Relaxed structures from a DFT study of interstitial O near the interface of amorphous HfO2 on amorphous SiO2

They can include metastable forms and reference structures, such as a clean host or a free molecule. Learned potentials proposed many of the starting structures, and made any amorphous part.

A periodic cell (Hf80O301Si70, charge -2), relaxed in HSE06:
451
Lattice="11 11 0 -11 11 0 0 0 24.3671" pbc="T T T"
O -4.017 14.694 0.044
O 7.047 14.703 0.046
Hf -2.944 7.323 0.139
Hf 3.19 10.801 0.08
Hf -7.65 10.789 0.248
Si -3.022 13.414 0.181
Si 7.946 13.35 0.173
Hf -3.047 18.401 0.156
O 1.262 3.263 0.567
O 1.115 14.458 0.614
O 0.898 19.833 0.707
Hf 4.207 7.603 0.883
O 6.953 12.267 0.903
O 1.949 7.314 1.039
Hf -6.643 7.652 0.956
O -3.947 12.289 0.963
O -1.733 2.72 1.084
Hf -0.193 10.365 1.055
O -1.731 13.882 1.081
Hf -0.467 4.457 1.152
O -4.727 8.039 1.23
O 6.176 8.069 1.158
Hf -0.453 15.72 1.173
O -1.978 8.725 1.339
O 1.604 11.227 1.347
O -9.297 11.387 1.306
O -2.036 19.7 1.423
O -2.308 5.811 1.506
Hf -3.688 10.08 1.473
Hf 7.183 10.081 1.478
Hf -0.149 21.545 1.506
O -2.347 16.881 1.553
O 3.482 9.337 1.79
O 3.947 11.942 1.842
O -7.494 9.358 1.885
O -1.9 11.164 1.909
O -6.914 11.921 1.865
O 8.929 11.131 1.976
Hf -8.595 13.199 2.045
Hf 2.223 13.157 2.019
O 0.555 5.672 2.331
O 0.631 16.972 2.303
O -6.799 14.386 2.537
O 4.19 14.429 2.501
O 3.423 17.756 2.496
O 3.723 6.715 2.637
O 0.264 8.973 2.683
Hf -5.274 12.955 2.715
Hf 5.591 12.95 2.668
O -5.102 10.797 2.94
O 5.78 10.804 2.921
O 7.314 14.018 2.94
O 0.014 1.182 3.002
Hf 1.685 7.493 3.049
O 0.23 12.66 2.969
Hf -1.717 12.902 3.05
O -3.584 14.043 3.024
O 0.144 20.186 3.044
Hf 9.139 12.842 3.14
O -1.264 4.03 3.247
Hf -3.136 4.957 3.211
O -1.137 15.175 3.243
Hf 1.596 18.704 3.218
Hf -1.573 8.276 3.337
O -3.386 9.139 3.273
O 7.475 9.139 3.323
Hf -3.05 15.997 3.289
O 1.398 3.334 3.367
Hf 3.644 10.457 3.413
O 1.698 14.629 3.423
Hf -1.716 19.317 3.408
Hf -7.225 10.504 3.518
O -5.055 5.505 3.647
Hf 4.103 5.103 3.736
Hf 3.936 16.076 3.664
O -4.941 16.495 3.747
O -8.434 12.041 3.885
O 2.561 12.076 3.91
Hf 0.356 4.926 4.299
O -2.65 6.667 4.314
O -0.08 7.063 4.347
O -2.781 11.598 4.314
Hf 0.427 16.054 4.33
O 2.718 8.724 4.382
O 8.102 11.585 4.391
O -2.63 17.707 4.402
O -0.082 18.158 4.415
O 2.2 5.864 4.542
O -8.236 8.83 4.451
O -5.658 12.675 4.626
O 5.36 12.704 4.633
O 2.195 17.063 4.636
Hf -4.271 10.073 4.823
Hf 6.589 10.114 4.845
Hf 1.137 13.039 4.942
Hf 1.081 1.902 4.953
O -1.04 2.268 5.189
O -1.646 9.09 5.237
O -6.264 10.173 5.221
O 4.603 10.168 5.167
O -1.008 13.347 5.185
O -1.745 20.125 5.325
O -3.37 4.412 5.438
O -4.832 8.176 5.435
O -7.123 14.847 5.354
O 3.9 14.924 5.353
O 6.095 8.172 5.453
O -3.308 15.46 5.515
O 4.478 6.246 5.603
O 0.291 11.206 5.632
O 4.481 17.325 5.593
Hf -4.464 6.224 5.654
O -10.73 11.122 5.712
O 1.256 3.799 5.796
O 1.273 14.912 5.83
Hf -4.451 17.243 5.76
O -0.83 5.258 6.003
Hf 4.051 8.355 6.05
Hf -1.788 11.412 6.043
O -0.791 16.339 6.039
Hf -1.186 7.269 6.129
Hf -6.87 8.38 6.123
Hf 9.173 11.29 6.078
Hf -1.177 18.332 6.21
Hf -6.569 13.17 6.338
Hf 4.449 13.199 6.312
Hf -1.934 3.587 6.558
Hf 2.712 5.116 6.553
O -8.586 12.591 6.611
O 2.431 12.666 6.602
Hf -1.85 14.642 6.594
Hf 2.763 16.174 6.602
O 7.265 10.627 6.702
O -3.669 10.676 6.658
O -2.944 6.769 7.041
O 0.408 8.027 7.107
Hf 0.795 10.069 7.144
O -2.93 17.825 7.108
O 0.462 19.046 7.149
O 8.357 12.805 7.159
O -2.627 12.869 7.152
O 2.736 9.685 7.313
Hf 0.826 21.081 7.268
O 3.084 7.007 7.383
O -8.223 9.701 7.364
O -6.099 11.538 7.539
O 4.864 11.549 7.516
O 3.174 18.027 7.481
O -5.104 13.867 7.588
O 5.903 13.867 7.597
O -1.191 10.348 7.721
O 9.798 10.304 7.785
O 3.405 3.668 7.941
O -5.91 8.737 7.891
O 5.028 8.72 7.857
O 0.006 3.025 8.032
O 1.227 5.491 8.022
O 0.024 14.06 8.033
O 3.414 14.695 7.959
O -5.183 5.755 8.091
O 1.267 16.521 8.056
O -5.145 16.768 8.062
Hf -4.218 11.973 8.21
Hf 6.747 11.957 8.215
Hf 1.832 2.235 8.48
O -2.195 4.235 8.47
Hf 1.839 13.231 8.477
O -2.17 15.253 8.517
O 0.908 11.43 8.631
Hf 1.644 7.41 8.746
O -10.121 11.459 8.727
Hf 1.68 18.419 8.8
Hf -3.214 6.014 8.922
Hf -6.961 10.326 8.944
Hf 3.989 10.312 8.896
Hf -3.191 17.03 8.97
Hf -0.183 4.615 9.236
Hf -5.881 14.996 9.216
Hf 5.112 14.991 9.233
O -1.232 6.462 9.313
Hf -6.094 7.354 9.325
Hf 4.901 7.366 9.307
Hf -0.151 15.637 9.269
O -1.199 17.49 9.302
O -7.668 12.259 9.502
O 3.321 12.253 9.501
O 3.17 8.457 9.636
O 0.406 8.928 9.574
O -4.882 10.433 9.579
O 6.062 10.42 9.573
O -2.556 12.108 9.63
O 8.415 12.093 9.646
O 0.432 19.94 9.607
O -7.799 8.482 9.678
Hf -0.875 10.781 9.694
Hf 10.081 10.801 9.748
O -4.063 7.574 9.809
O 6.924 7.59 9.809
O 3.82 5.765 9.898
O 3.813 16.774 9.947
O -5.022 13.194 10.038
O 5.962 13.184 10.05
O -4.114 4.603 10.177
O -4.122 15.609 10.18
O 1.394 3.54 10.28
O 1.405 14.543 10.299
O 1.087 6.28 10.49
O 1.089 17.274 10.515
O -1.93 9.261 10.635
Hf -3.002 13.896 10.552
Hf 7.975 13.89 10.563
O 9.056 9.254 10.656
O -1.161 3.678 10.89
Hf -0.582 7.668 10.903
O -1.142 14.684 10.909
Hf -0.577 18.677 10.91
Hf -3.933 9.34 10.974
Hf 7.04 9.346 10.971
O -7.002 14.626 10.993
O 4 14.617 11.013
O -0.134 11.91 11.089
O -0.201 0.898 11.175
O -5.86 8.326 11.298
O 5.114 8.318 11.281
O -7.082 10.578 11.261
O 3.871 10.559 11.264
Hf 2.607 5.065 11.415
Hf 4.203 12.639 11.37
Hf -6.786 12.66 11.375
Hf 2.613 16.055 11.443
Hf 0.287 2.615 11.883
Hf 0.297 13.6 11.895
O -2.001 17.619 11.913
O -1.986 6.649 11.972
Si -6.804 9.301 12.203
Si 4.18 9.288 12.201
O -3.655 10.859 12.168
O 7.334 10.873 12.151
O -8.617 12.871 12.338
O 2.39 12.88 12.354
O -3.123 13.403 12.414
O 7.838 13.422 12.426
O 0.364 7.969 12.582
O 0.369 18.895 12.599
O 5.428 12.535 12.9
O -5.545 12.555 12.893
O 1.027 4.361 12.954
O 3.502 5.875 12.993
O -3.729 8.211 13.002
O 7.282 8.197 12.96
O -8.067 8.71 13.018
Si -3.983 12.17 13.034
Si 6.993 12.172 13.031
O 1.018 15.338 13
O 3.502 16.901 13.003
O 2.953 8.672 13.052
Si -2.59 18.046 13.325
Si -2.575 7.093 13.378
O -5.785 9.74 13.42
O 5.226 9.724 13.4
O 0.336 1.945 13.778
Si -9.151 12.433 13.836
Si 1.868 12.416 13.848
O 0.341 12.889 13.779
O 2.001 10.846 14.005
O -9.069 10.859 14.004
Si 0.074 7.657 14.124
Si 6.185 8.655 14.123
Si 0.068 18.607 14.142
Si -4.827 8.682 14.157
O -3.285 16.853 14.154
O -1.347 4.18 14.287
O -3.247 5.92 14.254
O -1.521 7.87 14.339
O -1.35 15.167 14.35
O -1.537 18.791 14.313
Si 0.251 4.591 14.403
Si 4.345 6.028 14.351
O -5.64 7.327 14.433
O 5.384 7.291 14.37
Si 2.336 9.347 14.403
Si -8.697 9.362 14.376
Si 4.33 17.056 14.368
Si 0.25 15.564 14.451
O 0.423 6.175 14.614
O -3.528 11.909 14.568
O 7.457 11.904 14.557
O -5.921 15.598 14.607
O 5.101 15.646 14.609
O 0.432 17.146 14.683
O 2.815 13.135 14.92
O -8.194 13.154 14.896
O 1.003 8.656 14.972
O 0.985 19.645 14.958
Si -2.555 4.795 15.196
Si -2.605 15.793 15.18
O -3.942 9.396 15.309
O 7.073 9.364 15.272
O -7.603 9.347 15.562
O 3.405 9.326 15.611
O 3.528 6.312 15.739
Si 7.63 10.847 15.74
Si -3.299 10.857 15.749
O 3.449 17.292 15.726
O -3.756 3.865 15.797
O 0.741 3.936 15.795
O -3.775 14.821 15.772
O 0.729 14.88 15.834
Si -5.395 14.9 15.977
Si 5.624 14.956 15.981
O -1.752 10.905 16.263
O 9.146 10.932 16.331
O -6.063 13.45 16.287
O 4.975 13.499 16.272
Si -7.619 13.012 16.393
Si 3.44 13.012 16.399
O -1.948 16.574 16.43
O -1.779 5.437 16.46
O 0.256 1.507 16.823
O -7.945 11.537 16.933
O 0.351 12.425 16.865
Si -7.632 9.972 17.047
O 6.69 11.257 16.976
O 3.207 11.532 16.97
Si 0.881 3.001 17.098
Si 3.354 9.946 17.1
O -4.117 11.295 17.062
Si 0.931 13.94 17.128
Si 4.295 6.24 17.175
O -5.932 15.805 17.224
O 5.051 15.862 17.217
Si 4.149 17.218 17.191
O 2.481 2.946 17.365
O 5.513 7.29 17.353
O 2.533 13.931 17.376
O -5.79 7.407 17.466
Si -0.946 11.644 17.475
Si 9.981 11.733 17.475
O -6.212 9.915 17.722
O 4.734 9.721 17.842
Si -2.095 5.783 17.999
O -3.506 6.497 18.04
O -8.617 9.093 17.971
O 2.298 9.131 18.01
Si -2.01 16.756 18.024
O -1.88 1.899 18.229
Si -4.785 10.383 18.191
Si 6.139 10.367 18.184
O 3.22 6.599 18.318
O -1.798 12.8 18.254
O 3.029 17.477 18.329
O 0.151 3.529 18.453
Si -4.59 7.526 18.543
O -3.966 9.017 18.492
O 7.061 9.082 18.515
O 0.21 14.458 18.485
O -0.69 17.526 18.53
O -3.251 17.616 18.471
O -0.969 6.755 18.586
Si 6.501 7.563 18.608
O -0.574 10.571 18.627
O 10.427 10.711 18.65
O -2.23 15.327 18.721
O -2.264 4.43 18.85
Si 2.612 18.893 19.043
Si -1.31 3.166 19.081
Si 2.594 7.915 19.059
Si -1.265 14.101 19.071
O -4.941 11.234 19.526
O 5.992 11.315 19.453
O 1.24 7.446 19.724
O 1.255 18.658 19.821
Si -0.289 18.271 19.903
O -5.046 7.133 20.047
O 5.827 7.22 20.027
Si -0.321 7.27 19.969
O -7.292 8.39 20.135
Si 9.915 10.254 20.125
O 3.573 8.441 20.239
Si -0.967 10.299 20.19
O -1.106 19.646 20.158
O -0.925 8.7 20.421
O 8.43 10.803 20.405
O -2.489 10.779 20.47
O -1.313 2.875 20.685
Si -3.894 11.522 20.701
Si 7.021 11.536 20.659
O -1.302 13.909 20.684
O -3.74 13.113 20.764
O 7.215 13.12 20.778
O -0.55 6.125 21.091
Si -6.223 7.6 21.062
Si 4.672 7.612 21.093
O 0.028 11.127 21.143
O -0.529 17.259 21.141
O -0.107 21.884 21.254
Si -2.639 2.861 21.632
Si -2.62 13.883 21.631
O 3.934 6.288 21.652
O 3.991 17.357 21.712
O -3.192 4.33 21.979
O 6.327 10.973 21.976
O -3.177 15.347 21.988
O -4.588 11.02 22.055
O 5.396 8.511 22.236
O -5.557 8.571 22.182
O 0.968 13.293 22.496
O 1.032 1.87 22.603
Si 0.645 11.667 22.559
O -5.785 15.23 22.566
O 5.203 15.259 22.649
O 2.616 4.104 22.738
Si -0.355 6.285 22.696
Si -10.56 11.349 22.697
Si -0.414 17.698 22.701
O 0.962 18.611 22.724
Si 3.893 5.147 22.816
O 2.075 10.97 22.819
O 1.149 6.887 22.89
O 2.589 15.339 22.854
Si 3.934 16.242 22.896
Si -4.821 9.759 22.998
Si 6.076 9.773 22.996
O -9.251 10.316 23.014
O 8.516 13.039 23.035
O -2.491 13.081 23.044
Si -4.303 4.641 23.124
Si -4.322 15.637 23.11
O -1.666 18.568 23.133
O -1.511 7.255 23.216
Si 2.013 2.811 23.503
O -4.219 6.175 23.516
O -4.218 17.156 23.532
O -0.479 4.955 23.623
Si 1.913 14.046 23.561
Si 1.598 19.735 23.648
O 3.085 8.662 23.718
O -0.327 16.457 23.735
O -3.464 9.321 23.759
O 7.443 9.398 23.789
O -0.393 11.465 23.772
O -7.795 8.639 23.883
O 10.489 11.088 23.938
Si 1.615 7.987 23.977
O -7.832 12.836 24.102
O 4.002 5.889 24.227
O 0.45 9.03 24.155
O 5.174 10.354 24.203
O -5.698 10.283 24.27
O 2.967 13.047 24.292
O 4.054 16.995 24.306
